Relaxed structures from a DFT study of N on Si's site at the 30° Shockley partial in Si (Fd-3m)

They can include metastable forms and reference structures, such as a clean host or a free molecule. Learned potentials proposed many of the starting structures, and made any amorphous part.

The defect in the dipole's cell (NSi575, net moment 1 μB), relaxed in r2SCAN:
576
Lattice="20.5541 -18.8822 0.9265 19.5229 18.8822 -0.7957 0 0 15.3992" pbc="T T T"
Si 11.991 9.033 -0.32
Si 27.579 9.801 -0.255
Si 16.5 5.892 -0.151
Si 25.393 6.663 -0.169
Si 25.368 9.012 -0.181
Si 14.228 9.822 -0.205
Si 14.248 12.194 -0.186
Si 16.553 3.534 -0.083
Si 23.241 3.527 -0.064
Si 23.181 5.879 -0.121
Si 18.726 6.669 -0.122
Si 18.706 9.026 -0.139
Si 20.93 9.807 -0.133
Si 20.937 12.164 -0.106
Si 23.157 12.947 -0.131
Si 16.492 12.963 -0.118
Si 23.189 15.304 -0.067
Si 21.031 2.74 -0.041
Si 16.54 15.324 -0.044
Si 18.785 16.108 -0.018
Si 12.381 -0.414 0.142
Si 18.935 -0.397 0.088
Si 14.554 0.388 0.07
Si 21.147 0.386 0.074
Si 12.424 -2.782 0.266
Si 25.789 -2.728 0.259
Si 28.092 -6.654 0.399
Si 10.291 -6.041 0.436
Si 10.285 -3.731 0.436
Si 30.323 -3.457 0.425
Si 30.323 -5.842 0.497
Si 8.054 -6.744 0.56
Si 5.875 -2.776 0.671
Si 32.522 -2.597 0.824
Si 5.946 -0.395 0.846
Si 3.779 0.407 0.938
Si 39.507 -0.405 1.073
Si 37.304 0.403 1.13
Si 4.06 2.763 1.16
Si 6.33 3.528 1.241
Si 32.503 -0.177 1.256
Si 6.376 5.894 1.317
Si 33.071 3.499 1.412
Si 33.092 5.869 1.468
Si 8.626 6.649 1.516
N 30.915 0.649 1.571
Si 30.926 2.473 1.574
Si 28.727 6.667 1.622
Si 28.704 9.017 1.64
Si 10.875 9.846 1.577
Si 9.184 -0.627 1.716
Si 10.95 2.693 1.679
Si 13.136 5.881 1.679
Si 26.519 5.88 1.742
Si 15.353 9.038 1.733
Si 13.175 3.517 1.762
Si 26.577 3.527 1.794
Si 19.846 5.881 1.811
Si 15.366 6.674 1.757
Si 22.064 6.662 1.802
Si 22.039 9.016 1.787
Si 17.587 9.814 1.781
Si 24.257 9.795 1.751
Si 24.255 12.145 1.774
Si 17.601 12.174 1.808
Si 19.832 12.955 1.826
Si 29.311 -0.164 1.868
Si 17.685 2.745 1.864
Si 24.374 2.74 1.858
Si 19.904 3.526 1.87
Si 19.877 15.312 1.897
Si 22.105 16.106 1.881
Si 15.604 -0.401 2.042
Si 22.315 -0.399 1.99
Si 11.245 0.366 2.037
Si 17.812 0.391 2.005
Si 24.536 0.389 1.958
Si 17.95 -16.111 2.095
Si 20.181 -15.316 2.078
Si 20.24 -12.956 2.149
Si 20.188 -3.537 2.114
Si 15.729 -2.755 2.128
Si 22.41 -2.752 2.12
Si 15.79 -12.204 2.199
Si 22.473 -12.168 2.166
Si 15.807 -9.842 2.226
Si 22.501 -9.802 2.195
Si 18.027 -9.043 2.19
Si 24.738 -9.011 2.243
Si 18.015 -6.684 2.179
Si 24.748 -6.636 2.222
Si 13.573 -5.911 2.242
Si 20.235 -5.894 2.169
Si 13.531 -3.556 2.192
Si 26.991 -3.427 2.217
Si 11.392 -9.075 2.347
Si 26.991 -5.822 2.296
Si 9.169 -2.887 2.326
Si 29.258 -2.565 2.286
Si 29.201 -9.849 2.4
Si 11.378 -6.735 2.37
Si 31.445 -6.651 2.46
Si 6.945 -5.964 2.499
Si 6.961 -3.624 2.544
Si 33.681 -5.864 2.641
Si 33.706 -3.484 2.711
Si 7.251 0.363 2.695
Si 35.979 -2.756 2.807
Si 2.703 -0.407 2.854
Si 0.51 0.4 2.902
Si 36.135 -0.391 3.011
Si 33.933 0.447 3.086
Si 7.475 2.705 3.149
Si 34.174 2.79 3.324
Si 32.031 6.684 3.413
Si 9.747 3.433 3.535
Si 29.869 3.495 3.491
Si 9.752 5.826 3.475
Si 29.841 5.861 3.508
Si 11.991 9.034 3.529
Si 11.988 6.652 3.576
Si 14.225 9.833 3.64
Si 27.589 9.796 3.579
Si 14.32 2.736 3.728
Si 27.676 2.755 3.736
Si 16.495 5.887 3.698
Si 23.189 5.879 3.722
Si 18.722 6.667 3.726
Si 25.401 6.666 3.67
Si 18.705 9.025 3.708
Si 25.373 9.017 3.663
Si 20.93 9.808 3.714
Si 14.24 12.209 3.658
Si 20.942 12.165 3.739
Si 23.166 12.949 3.714
Si 16.486 12.965 3.731
Si 27.945 0.418 3.796
Si 21.038 2.741 3.801
Si 16.546 3.528 3.767
Si 23.248 3.525 3.775
Si 16.53 15.326 3.805
Si 23.21 15.307 3.776
Si 18.772 16.11 3.831
Si 18.97 -0.396 3.919
Si 25.7 -0.383 3.879
Si 14.444 0.385 3.949
Si 21.178 0.388 3.898
Si 21.269 -16.115 3.992
Si 16.87 -15.312 4.046
Si 23.513 -15.321 4.018
Si 19.063 -2.75 4.026
Si 12.229 -0.43 4.047
Si 16.909 -12.959 4.109
Si 23.575 -12.96 4.092
Si 19.131 -12.17 4.081
Si 19.148 -9.814 4.111
Si 21.374 -9.027 4.115
Si 21.364 -6.669 4.1
Si 16.904 -5.897 4.103
Si 23.593 -5.884 4.128
Si 16.854 -3.543 4.051
Si 23.555 -3.526 4.061
Si 12.417 -2.777 4.122
Si 25.784 -2.73 4.101
Si 25.818 -12.184 4.158
Si 12.507 -9.86 4.237
Si 25.848 -9.814 4.18
Si 14.711 -9.045 4.16
Si 14.694 -6.692 4.153
Si 28.1 -6.646 4.25
Si 28.086 -9.03 4.295
Si 10.247 -5.92 4.29
Si 30.333 -5.824 4.349
Si 10.226 -3.558 4.298
Si 30.358 -3.429 4.291
Si 8.05 -6.737 4.404
Si 5.915 -2.797 4.511
Si 6.123 -0.433 4.633
Si 32.624 -2.732 4.673
Si 3.914 0.39 4.739
Si 39.446 -0.401 4.928
Si 32.904 -0.398 5.014
Si 37.238 0.4 4.983
Si 4.079 2.755 4.998
Si 6.343 3.519 5.074
Si 6.384 5.889 5.157
Si 33.126 3.628 5.28
Si 33.137 5.959 5.332
Si 8.63 6.649 5.36
Si 10.875 9.848 5.426
Si 10.923 2.679 5.544
Si 30.93 2.879 5.474
Si 13.127 5.87 5.532
Si 28.726 6.656 5.461
Si 28.704 9.009 5.476
Si 13.16 3.501 5.615
Si 26.55 3.543 5.648
Si 26.511 5.891 5.591
Si 15.36 6.668 5.605
Si 22.066 6.662 5.645
Si 15.351 9.035 5.577
Si 22.039 9.015 5.634
Si 17.587 9.81 5.628
Si 24.256 9.793 5.597
Si 24.25 12.143 5.627
Si 30.973 0.602 5.727
Si 17.689 2.747 5.708
Si 24.357 2.741 5.709
Si 19.907 3.527 5.713
Si 19.848 5.882 5.657
Si 17.604 12.171 5.652
Si 19.836 12.954 5.671
Si 19.884 15.313 5.736
Si 22.114 16.107 5.718
Si 15.639 -0.402 5.846
Si 22.302 -0.397 5.832
Si 28.908 -0.386 5.835
Si 17.837 0.393 5.823
Si 24.518 0.391 5.793
Si 20.172 -15.322 5.93
Si 17.941 -16.119 5.951
Si 20.229 -12.963 5.999
Si 22.461 -12.176 6.017
Si 22.486 -9.816 6.045
Si 18.042 -9.023 6.041
Si 18.021 -6.67 6.031
Si 20.24 -5.887 6.019
Si 13.537 -3.561 6.038
Si 20.19 -3.532 5.962
Si 15.735 -2.757 5.968
Si 22.41 -2.75 5.965
Si 11.091 0.347 5.987
Si 15.826 -12.153 6.052
Si 15.826 -9.805 6.079
Si 24.72 -9.036 6.093
Si 24.716 -6.673 6.071
Si 13.578 -5.915 6.081
Si 26.948 -5.885 6.148
Si 26.918 -3.521 6.068
Si 29.202 -9.848 6.247
Si 11.392 -9.082 6.166
Si 11.381 -6.742 6.167
Si 29.15 -2.716 6.155
Si 31.447 -6.649 6.315
Si 9.143 -2.877 6.304
Si 6.938 -5.967 6.35
Si 6.942 -3.628 6.422
Si 33.691 -5.89 6.517
Si 33.735 -3.523 6.607
Si 2.753 -0.404 6.644
Si 7.085 0.39 6.648
Si 35.995 -2.76 6.676
Si 0.553 0.399 6.703
Si 36.164 -0.398 6.927
Si 9.139 -0.623 6.959
Si 33.956 0.412 7.01
Si 7.445 2.722 7.018
Si 34.163 2.776 7.169
Si 9.745 5.83 7.329
Si 32.025 6.727 7.277
Si 9.731 3.441 7.39
Si 29.82 3.616 7.419
Si 29.812 5.953 7.408
Si 11.984 6.651 7.427
Si 11.992 9.032 7.378
Si 27.58 9.796 7.415
Si 16.5 5.895 7.547
Si 25.391 6.668 7.521
Si 25.367 9.015 7.512
Si 14.232 9.813 7.495
Si 14.258 12.18 7.516
Si 14.335 2.736 7.574
Si 27.651 2.769 7.576
Si 16.554 3.536 7.614
Si 23.234 3.527 7.626
Si 23.18 5.88 7.571
Si 18.727 6.67 7.575
Si 18.705 9.027 7.559
Si 20.931 9.807 7.564
Si 20.935 12.165 7.591
Si 23.157 12.948 7.565
Si 16.5 12.955 7.582
Si 23.187 15.305 7.63
Si 21.153 0.387 7.745
Si 27.757 0.416 7.706
Si 21.026 2.74 7.652
Si 16.558 15.313 7.656
Si 18.799 16.106 7.681
Si 21.281 -16.117 7.834
Si 12.383 -0.414 7.84
Si 18.94 -0.395 7.772
Si 25.578 -0.399 7.763
Si 14.557 0.388 7.768
Si 16.861 -15.319 7.9
Si 23.523 -15.327 7.857
Si 23.577 -12.967 7.935
Si 19.13 -12.175 7.935
Si 16.849 -3.534 7.902
Si 23.533 -3.539 7.914
Si 19.06 -2.748 7.876
Si 16.909 -12.961 7.963
Si 25.821 -12.196 8.003
Si 19.146 -9.817 7.962
Si 25.844 -9.826 8.028
Si 14.711 -9.029 8.014
Si 21.37 -9.033 7.967
Si 14.688 -6.68 8.007
Si 21.356 -6.676 7.952
Si 16.9 -5.889 7.955
Si 23.581 -5.896 7.98
Si 12.425 -2.782 7.964
Si 25.755 -2.749 7.955
Si 12.496 -9.813 8.095
Si 28.083 -9.043 8.147
Si 28.088 -6.663 8.103
Si 10.291 -6.042 8.13
Si 10.286 -3.732 8.132
Si 8.055 -6.748 8.242
Si 30.324 -5.842 8.206
Si 30.33 -3.454 8.153
Si 5.874 -2.78 8.368
Si 32.593 -2.709 8.523
Si 5.939 -0.396 8.543
Si 3.769 0.406 8.634
Si 39.548 -0.408 8.764
Si 37.363 0.399 8.816
Si 32.809 -0.364 8.943
Si 4.058 2.76 8.858
Si 6.328 3.526 8.94
Si 6.374 5.892 9.017
Si 33.114 3.608 9.128
Si 33.134 5.947 9.176
Si 8.624 6.646 9.216
Si 30.902 2.885 9.345
Si 28.688 6.744 9.327
Si 28.685 9.072 9.339
Si 10.876 9.839 9.278
Si 9.181 -0.628 9.415
Si 10.95 2.692 9.379
Si 13.137 5.88 9.379
Si 26.5 5.903 9.444
Si 15.354 9.039 9.438
Si 24.257 9.798 9.447
Si 13.176 3.515 9.461
Si 26.54 3.551 9.499
Si 19.847 5.882 9.509
Si 15.367 6.674 9.459
Si 22.066 6.662 9.499
Si 22.041 9.016 9.485
Si 17.589 9.812 9.483
Si 24.254 12.146 9.472
Si 17.603 12.172 9.512
Si 19.834 12.954 9.528
Si 17.686 2.746 9.562
Si 24.345 2.748 9.56
Si 19.903 3.526 9.568
Si 19.881 15.311 9.601
Si 22.108 16.104 9.583
Si 15.613 -0.398 9.739
Si 22.258 -0.4 9.691
Si 28.82 -0.382 9.659
Si 11.244 0.364 9.736
Si 17.824 0.393 9.701
Si 24.449 0.394 9.666
Si 17.965 -16.115 9.794
Si 20.189 -15.319 9.776
Si 20.239 -12.962 9.848
Si 20.182 -3.535 9.813
Si 15.734 -2.752 9.827
Si 22.398 -2.753 9.819
Si 15.821 -12.156 9.902
Si 22.469 -12.179 9.865
Si 15.824 -9.807 9.927
Si 22.487 -9.82 9.895
Si 18.04 -9.025 9.89
Si 24.719 -9.041 9.942
Si 18.019 -6.672 9.878
Si 24.709 -6.68 9.921
Si 13.576 -5.904 9.942
Si 20.235 -5.89 9.869
Si 13.534 -3.551 9.891
Si 26.9 -3.529 9.92
Si 30.881 0.619 9.924
Si 11.389 -9.06 10.049
Si 26.939 -5.892 9.999
Si 9.17 -2.89 10.025
Si 29.121 -2.707 10.002
Si 29.2 -9.853 10.101
Si 11.379 -6.724 10.07
Si 31.451 -6.662 10.163
Si 6.949 -5.974 10.193
Si 6.962 -3.63 10.241
Si 33.697 -5.899 10.356
Si 33.74 -3.535 10.427
Si 7.245 0.361 10.394
Si 36.008 -2.771 10.511
Si 2.705 -0.408 10.561
Si 0.513 0.398 10.615
Si 36.282 -0.417 10.728
Si 34.119 0.385 10.797
Si 7.473 2.702 10.849
Si 34.198 2.764 11
Si 32.029 6.717 11.12
Si 9.746 3.431 11.235
Si 29.794 3.718 11.239
Si 9.752 5.824 11.176
Si 29.79 6.025 11.244
Si 11.993 9.03 11.231
Si 11.988 6.648 11.277
Si 27.584 9.809 11.298
Si 14.322 2.736 11.428
Si 27.656 2.771 11.416
Si 16.497 5.886 11.4
Si 23.183 5.884 11.427
Si 18.725 6.666 11.428
Si 25.392 6.679 11.377
Si 18.707 9.024 11.41
Si 25.368 9.027 11.366
Si 14.226 9.829 11.353
Si 20.933 9.806 11.415
Si 14.242 12.205 11.38
Si 20.944 12.164 11.442
Si 23.168 12.947 11.416
Si 16.489 12.961 11.439
Si 21.029 2.743 11.506
Si 16.549 3.527 11.468
Si 23.235 3.53 11.483
Si 16.535 15.321 11.517
Si 23.212 15.306 11.479
Si 18.777 16.108 11.539
Si 18.965 -0.393 11.63
Si 25.531 -0.397 11.621
Si 14.449 0.386 11.647
Si 21.17 0.391 11.62
Si 27.701 0.404 11.554
Si 21.273 -16.117 11.693
Si 16.881 -15.313 11.739
Si 23.516 -15.324 11.719
Si 19.065 -2.748 11.731
Si 12.232 -0.429 11.745
Si 16.917 -12.957 11.807
Si 23.574 -12.964 11.794
Si 19.137 -12.172 11.782
Si 19.147 -9.815 11.812
Si 21.371 -9.033 11.817
Si 21.353 -6.676 11.803
Si 16.908 -5.891 11.806
Si 23.578 -5.897 11.831
Si 16.856 -3.538 11.754
Si 23.528 -3.541 11.767
Si 12.419 -2.776 11.822
Si 25.746 -2.745 11.807
Si 25.816 -12.189 11.859
Si 12.512 -9.834 11.942
Si 25.843 -9.821 11.881
Si 14.716 -9.028 11.863
Si 14.697 -6.679 11.855
Si 28.093 -6.66 11.949
Si 28.083 -9.04 11.997
Si 10.247 -5.917 11.993
Si 30.33 -5.839 12.046
Si 10.227 -3.555 11.999
Si 30.342 -3.451 11.982
Si 8.047 -6.728 12.113
Si 5.918 -2.803 12.212
Si 32.622 -2.725 12.341
Si 6.123 -0.437 12.336
Si 3.913 0.388 12.447
Si 30.934 0.611 12.377
Si 32.982 -0.397 12.691
Si 39.465 -0.405 12.66
Si 37.264 0.395 12.727
Si 4.079 2.753 12.701
Si 6.343 3.518 12.775
Si 33.131 3.611 12.945
Si 6.384 5.888 12.859
Si 33.141 5.947 13.017
Si 30.934 2.854 13.059
Si 8.63 6.648 13.062
Si 10.876 9.845 13.126
Si 10.923 2.679 13.244
Si 13.128 5.869 13.233
Si 28.71 6.692 13.221
Si 28.697 9.035 13.213
Si 13.16 3.501 13.316
Si 26.545 3.552 13.337
Si 26.504 5.9 13.295
Si 15.361 6.665 13.308
Si 15.353 9.031 13.283
Si 22.039 9.016 13.338
Si 17.588 9.809 13.331
Si 24.255 9.794 13.304
Si 24.25 12.143 13.331
Si 29.006 -0.347 13.394
Si 17.689 2.746 13.412
Si 24.354 2.746 13.414
Si 19.906 3.528 13.421
Si 19.848 5.882 13.361
Si 22.065 6.663 13.352
Si 17.605 12.17 13.358
Si 19.837 12.953 13.374
Si 19.885 15.311 13.442
Si 22.115 16.106 13.423
Si 17.835 0.393 13.533
Si 17.951 -16.12 13.647
Si 20.179 -15.321 13.631
Si 15.638 -0.401 13.551
Si 22.285 -0.397 13.573
Si 24.492 0.395 13.56
Si 20.232 -12.962 13.701
Si 15.827 -12.156 13.746
Si 22.463 -12.174 13.719
Si 22.488 -9.814 13.746
Si 18.042 -9.024 13.743
Si 18.021 -6.671 13.734
Si 20.239 -5.887 13.724
Si 13.537 -3.559 13.741
Si 20.188 -3.532 13.669
Si 15.736 -2.756 13.671
Si 22.407 -2.75 13.678
Si 11.092 0.346 13.686
Si 15.826 -9.807 13.778
Si 24.722 -9.032 13.794
Si 24.719 -6.668 13.771
Si 13.579 -5.912 13.785
Si 26.952 -5.876 13.844
Si 26.923 -3.508 13.761
Si 29.154 -2.684 13.826
Si 29.202 -9.849 13.95
Si 11.391 -9.076 13.875
Si 11.382 -6.737 13.872
Si 31.447 -6.653 14.012
Si 9.144 -2.877 14.005
Si 6.939 -5.966 14.061
Si 6.944 -3.628 14.127
Si 33.677 -5.859 14.227
Si 33.698 -3.473 14.315
Si 7.088 0.39 14.348
Si 35.974 -2.754 14.375
Si 2.756 -0.405 14.359
Si 0.556 0.398 14.427
Si 36.096 -0.393 14.646
Si 9.141 -0.624 14.659
Si 33.865 0.418 14.74
Si 7.446 2.721 14.719
Si 34.168 2.768 14.842
Si 9.745 5.83 15.029
Si 32.031 6.703 14.967
Si 9.732 3.441 15.091
Si 29.887 3.478 15.096
Si 29.853 5.856 15.101
Si 11.984 6.652 15.127
Si 27.675 2.771 15.243
Si 14.333 2.736 15.275
Si 27.953 0.441 15.373
Si 21.28 -16.116 15.539
Si 25.717 -0.381 15.463
Si 16.863 -15.32 15.588
Si 23.523 -15.325 15.56
Si 23.579 -12.964 15.637
Si 19.129 -12.173 15.635
Si 16.847 -3.538 15.605
Si 23.557 -3.524 15.619
Si 19.057 -2.75 15.581
Si 16.906 -12.965 15.658
Si 25.822 -12.192 15.704
Si 19.149 -9.816 15.663
Si 25.847 -9.821 15.729
Si 14.708 -9.04 15.714
Si 21.374 -9.027 15.669
Si 14.686 -6.689 15.708
Si 21.367 -6.669 15.654
Si 16.897 -5.893 15.657
Si 23.596 -5.882 15.682
Si 12.497 -9.831 15.794
Si 28.083 -9.037 15.847
